Relaxed crystal structures

AlTa3N6 (P-4m2), relaxed in r2SCAN:
{"group": "P-4m2", "cell": {"a": 3.513, "c": 9.218}, "sites": [["Al", "1a", 0, 0, 0], ["Ta", "1d", 0, 0, 0.5], ["Ta", "2f", 0.5, 0.5, 0.2419], ["N", "2g", 0, 0.5, 0.095], ["N", "2g", 0, 0.5, 0.3934], ["N", "2g", 0, 0.5, 0.6828]]}

AlTa3N6 (Pna21), relaxed in r2SCAN:
{"group": "Pna2_1", "cell": {"a": 5.251, "b": 9.038, "c": 9.762}, "sites": [["Ta", "4a", 0.668, 0.842, 0], ["Ta", "4a", 0.1926, 0.3519, 0.781], ["Al", "4a", 0.825, 0.6578, 0.7017], ["Ta", "4a", 0.671, 0.4521, 1.0121], ["N", "4a", 0.3528, 0.8341, 0.8946], ["N", "4a", 0.0085, 0.4905, 0.6341], ["N", "4a", 0.4926, 0.6739, 0.6391], ["N", "4a", 0.5274, 0.6712, 0.1289], ["N", "4a", 0.8446, 0.3293, 0.8739], ["N", "4a", 0.3505, 0.4964, 0.8992]]}

AlTa3N6 (Pnma), relaxed in r2SCAN:
{"group": "Pbnm", "cell": {"a": 4.937, "b": 10.475, "c": 8.933}, "sites": [["Ta", "8d", 0.9695, 0.6306, 0.4353], ["Ta", "4c", 0.9766, 0.9164, 0.25], ["Al", "4c", 0.4258, 0.7185, 0.25], ["N", "4c", 0.7912, 0.7148, 0.25], ["N", "4c", 0.2645, 0.5587, 0.25], ["N", "8d", 0.2346, 0.7935, 0.0919], ["N", "8d", 0.7196, 0.962, 0.0862]]}

AlTa3N6 (C2/m), relaxed in r2SCAN:
{"group": "C2/m", "cell": {"a": 36.464, "b": 3.912, "c": 10.297, "beta": 95.01}, "sites": [["Ta", "4i", 0.0558, 0, 0.7674], ["Ta", "4i", 0.0376, 0, 0.4508], ["Ta", "4i", 0.0375, 0, 0.0726], ["Ta", "4i", 0.1925, 0.5, 0.8061], ["Ta", "4i", 0.0855, 0.5, 0.2762], ["Ta", "4i", 0.1798, 0.5, 0.4932], ["Ta", "4i", 0.1025, 0.5, 0.5884], ["Ta", "4i", 0.1787, 0.5, 0.1194], ["Ta", "4i", 0.1023, 0.5, 0.9737], ["Al", "4i", 0.2248, 0, -0.0074], ["Al", "4i", 0.2322, 0, 0.6508], ["Al", "4i", 0.2163, 0, 0.3218], ["N", "4i", 0.0134, 0, 0.8854], ["N", "4i", 0.0133, 0, 0.6229], ["N", "4i", 0.0865, 0, 0.9536], ["N", "4i", 0.0869, 0, 0.6], ["N", "4i", 0.067, 0, 0.2715], ["N", "4i", 0.1528, 0.5, 0.9337], ["N", "4i", 0.1273, 0.5, 0.1602], ["N", "4i", 0.1535, 0.5, 0.661], ["N", "4i", 0.1285, 0.5, 0.4188], ["N", "4i", 0.224, 0.5, -0.0087], ["N", "4i", 0.0534, 0.5, 0.0922], ["N", "4i", 0.231, 0.5, 0.6538], ["N", "4i", 0.0541, 0.5, 0.4432], ["N", "4i", 0.212, 0.5, 0.3211], ["N", "4i", 0.0739, 0.5, 0.7723], ["N", "4i", 0.195, 0, 0.1401], ["N", "4i", 0.197, 0, 0.4939], ["N", "4i", 0.2071, 0, 0.8106]]}

AlTa3N6 (Cmcm), relaxed in r2SCAN:
{"group": "Cmcm", "cell": {"a": 3.979, "b": 10.41, "c": 23.424}, "sites": [["Ta", "4a", 0, 0, 0], ["Ta", "8f", 0, 0.8561, 0.1208], ["Ta", "8f", 0, 0.1262, 0.1623], ["Ta", "4c", 0, 0.7939, 0.25], ["Al", "8f", 0, 0.3183, 0.0286], ["N", "4b", 0, 0.5, 0], ["N", "8f", 0, 0.8127, 0.0265], ["N", "8f", 0, 0.0386, 0.0889], ["N", "8f", 0, 0.3101, 0.1091], ["N", "8f", 0, 0.9503, 0.1944], ["N", "8f", 0, 0.6869, 0.172], ["N", "4c", 0, 0.2363, 0.25]]}

AlTa3N6 (R3), relaxed in r2SCAN:
{"group": "R3", "cell": {"a": 5.192, "c": 14.189}, "sites": [["Al", "3a", 0, 0, 0.352], ["Ta", "3a", 0, 0, 0.1368], ["Ta", "3a", 0, 0, 0.6417], ["Ta", "3a", 0, 0, 0.8542], ["N", "9b", 0.307, 0.0026, 0.2487], ["N", "9b", 0.6915, 0.0011, 0.7467]]}

AlTa3N6 (P21/m), relaxed in r2SCAN:
{"group": "P2_1/m", "cell": {"a": 7.856, "b": 2.939, "c": 8.502, "beta": 87.09}, "sites": [["Al", "2e", 0.3201, 0.25, 1.0292], ["Ta", "2e", 0.5313, 0.25, 0.2996], ["Ta", "2e", 0.1862, 0.25, 0.4673], ["Ta", "2e", 1.026, 0.25, 0.811], ["N", "2e", 0.8523, 0.25, 0.0451], ["N", "2e", 0.5209, 0.25, 0.8734], ["N", "2e", 0.175, 0.25, 0.2173], ["N", "2e", 0.623, 0.25, 0.5654], ["N", "2e", 0.9424, 0.25, 0.3883], ["N", "2e", 0.2866, 0.25, 0.6924]]}

AlTa3N6 (Ibca), relaxed in r2SCAN:
{"group": "Ibca", "cell": {"a": 9.559, "b": 9.614, "c": 9.704}, "sites": [["Ta", "8b", 0.25, 0.25, 0.25], ["Al", "8c", 0.9664, 0, 0.25], ["Ta", "8d", 0.25, 0.962, 0], ["Ta", "8e", 0, 0.25, 0.9616], ["N", "16f", 0.3944, 0.1568, 0.3818], ["N", "16f", 0.3827, 0.3958, 0.1568], ["N", "16f", 0.1564, 0.3807, 0.3918]]}

AlTa3N6 (Cm), relaxed in r2SCAN:
{"group": "Cm", "cell": {"a": 10.37, "b": 3.872, "c": 6.847, "beta": 96.13}, "sites": [["Ta", "2a", 0.134, 0, 0.908], ["Ta", "2a", 0.8805, 0, 0.1041], ["Al", "2a", 0.2255, 0, 0.3295], ["Ta", "2a", 0.7882, 0, 0.6477], ["N", "2a", 0.0654, 0, 0.1746], ["N", "2a", 0.9494, 0, 0.8075], ["N", "2a", 0.3212, 0, 0.0962], ["N", "2a", 0.6862, 0, 0.8846], ["N", "2a", 0.2238, 0, 0.6168], ["N", "2a", 0.7864, 0, 0.3545]]}

AlTa3N6 (Cm), relaxed in r2SCAN:
{"group": "Cm", "cell": {"a": 11.401, "b": 3.489, "c": 7.388, "beta": 118.87}, "sites": [["Ta", "2a", 0, 0, 0.74], ["Ta", "2a", 0.0365, 0, 0.3541], ["Al", "2a", 0.2185, 0.5, 0.1973], ["Ta", "2a", 0.8108, 0.5, 0.9232], ["N", "2a", -0.0627, 0.5, 0.7861], ["N", "2a", 0.0993, 0.5, 0.309], ["N", "2a", 0.1828, 0, 0.0548], ["N", "2a", 0.8778, 0, 1.0467], ["N", "2a", 0.1481, 0, 0.6655], ["N", "2a", 0.8931, 0, 0.4294]]}

AlTa3N6 (P21/c), relaxed in r2SCAN:
{"group": "P2_1/a", "cell": {"a": 11.44, "b": 6.949, "c": 7.415, "beta": 119.93}, "sites": [["Ta", "4e", 0.7567, 0.6229, 0.2927], ["Ta", "4e", 0.769, 0.126, 0.3117], ["Al", "4e", 0.945, 0.8728, 0.1499], ["Ta", "4e", 0.9531, 0.3693, 0.1288], ["N", "4e", 0.8203, 0.8729, 0.2527], ["N", "4e", 0.8346, 0.3755, 0.2641], ["N", "4e", 0.9104, 0.6365, 0.0021], ["N", "4e", 0.8973, 0.1102, 0.0123], ["N", "4e", 0.8775, 0.6255, 0.6159], ["N", "4e", 0.8807, 0.1265, 0.6218]]}

AlTa3N6 (Cmcm), relaxed in r2SCAN:
{"group": "Cmcm", "cell": {"a": 3.885, "b": 36.895, "c": 10.153}, "sites": [["Ta", "4c", 0, 0.0552, 0.25], ["Ta", "8f", 0, 0.0371, 0.5603], ["Ta", "4c", 0, 0.6932, 0.25], ["Ta", "4c", 0, 0.584, 0.75], ["Ta", "8f", 0, 0.6764, 0.565], ["Ta", "8f", 0, 0.6025, 0.4398], ["Al", "8f", 0, 0.2297, 0.0633], ["Al", "4c", 0, 0.2116, 0.75], ["N", "8f", 0, 0.0131, 0.1197], ["N", "8f", 0, 0.0862, 0.0734], ["N", "4c", 0, 0.9341, 0.25], ["N", "8f", 0, 0.6531, 0.1169], ["N", "8f", 0, 0.626, 0.8796], ["N", "8f", 0, 0.7299, 0.0709], ["N", "8f", 0, 0.5534, 0.9277], ["N", "4c", 0, 0.5733, 0.25], ["N", "4c", 0, 0.7078, 0.75], ["N", "8f", 0, 0.1917, 0.9272], ["N", "4c", 0, 0.2087, 0.25]]}

AlTa3N6 (I41/amd), relaxed in r2SCAN:
{"group": "I4_1/amd", "origin": 2, "cell": {"a": 6.121, "c": 26.028}, "sites": [["Al", "8e", 0, 0.25, 0.2064], ["Ta", "8c", 0, 0, 0], ["Ta", "16h", 0, 0.9905, 0.3336], ["N", "16h", 0, 0.9922, 0.2505], ["N", "16h", 0, 0.0313, 0.0771], ["N", "16h", 0, 0.0107, 0.414]]}

AlTa3N6 (Ia-3), relaxed in r2SCAN+rVV10:
{"group": "Ia-3", "cell": {"a": 9.598}, "sites": [["Al", "8b", 0.25, 0.25, 0.25], ["Ta", "24d", 0.962, 0, 0.25], ["N", "48e", 0.3931, 0.1559, 0.3781]]}

AlTa3N6 (C2/m), relaxed in r2SCAN+rVV10:
{"group": "C2/m", "cell": {"a": 36.398, "b": 3.907, "c": 10.273, "beta": 95}, "sites": [["Ta", "4i", 0.0559, 0, 0.7674], ["Ta", "4i", 0.0376, 0, 0.4507], ["Ta", "4i", 0.0375, 0, 0.0727], ["Ta", "4i", 0.1926, 0.5, 0.806], ["Ta", "4i", 0.0854, 0.5, 0.2762], ["Ta", "4i", 0.1797, 0.5, 0.4932], ["Ta", "4i", 0.1025, 0.5, 0.5885], ["Ta", "4i", 0.1787, 0.5, 0.1196], ["Ta", "4i", 0.1023, 0.5, 0.9735], ["Al", "4i", 0.2248, 0, -0.0074], ["Al", "4i", 0.2323, 0, 0.6503], ["Al", "4i", 0.2162, 0, 0.3217], ["N", "4i", 0.0134, 0, 0.8851], ["N", "4i", 0.0133, 0, 0.6232], ["N", "4i", 0.0866, 0, 0.9538], ["N", "4i", 0.0869, 0, 0.5998], ["N", "4i", 0.067, 0, 0.2715], ["N", "4i", 0.1528, 0.5, 0.9333], ["N", "4i", 0.1273, 0.5, 0.1603], ["N", "4i", 0.1534, 0.5, 0.6612], ["N", "4i", 0.1285, 0.5, 0.4185], ["N", "4i", 0.224, 0.5, -0.0085], ["N", "4i", 0.0533, 0.5, 0.092], ["N", "4i", 0.2311, 0.5, 0.6531], ["N", "4i", 0.054, 0.5, 0.4433], ["N", "4i", 0.2119, 0.5, 0.3208], ["N", "4i", 0.074, 0.5, 0.7723], ["N", "4i", 0.1949, 0, 0.14], ["N", "4i", 0.1969, 0, 0.4939], ["N", "4i", 0.2072, 0, 0.8104]]}

AlTa3N6 (R-3), relaxed in r2SCAN:
{"group": "R-3", "cell": {"a": 8.693, "c": 10.08}, "sites": [["Al", "3a", 0, 0, 0], ["Al", "3b", 0, 0, 0.5], ["Ta", "18f", 0.0396, 0.2647, 0.2076], ["N", "18f", 0.0222, 0.2121, 0.4], ["N", "18f", 0.0292, 0.1871, 0.8748]]}

GaTa3N6 (Ia-3), relaxed in r2SCAN:
{"group": "Ia-3", "cell": {"a": 9.687}, "sites": [["Ga", "8b", 0.25, 0.25, 0.25], ["Ta", "24d", 0.9653, 0, 0.25], ["N", "48e", 0.3963, 0.1521, 0.3784]]}

GaTa3N6 (R-3), relaxed in r2SCAN:
{"group": "R-3", "cell": {"a": 8.767, "c": 10.174}, "sites": [["Ga", "3a", 0, 0, 0], ["Ga", "3b", 0, 0, 0.5], ["Ta", "18f", 0.0383, 0.2638, 0.2087], ["N", "18f", 0.0211, 0.2167, 0.3997], ["N", "18f", 0.0294, 0.1878, 0.8694]]}

AlTa3N6 (R-3), relaxed in r2SCAN+rVV10:
{"group": "R-3", "cell": {"a": 8.678, "c": 10.062}, "sites": [["Al", "3a", 0, 0, 0], ["Al", "3b", 0, 0, 0.5], ["Ta", "18f", 0.0398, 0.2649, 0.2074], ["N", "18f", 0.022, 0.2118, 0.3999], ["N", "18f", 0.0292, 0.1872, 0.8751]]}
